Relaxed crystal structures

Dy2InTe (Cmcm), relaxed in r2SCAN+rVV10:
{"group": "Cmcm", "cell": {"a": 4.456, "b": 23.49, "c": 4.265}, "sites": [["Dy", "4c", 0, 0.064, 0.25], ["Dy", "4c", 0, 0.3249, 0.25], ["In", "4c", 0, 0.4569, 0.25], ["Te", "4c", 0, 0.193, 0.25]]}

BiInO2 (R-3m), relaxed in r2SCAN+rVV10:
{"group": "R-3m", "cell": {"a": 3.338, "c": 20.667}, "sites": [["Bi", "3a", 0, 0, 0], ["In", "3b", 0, 0, 0.5], ["O", "6c", 0, 0, 0.1147]]}
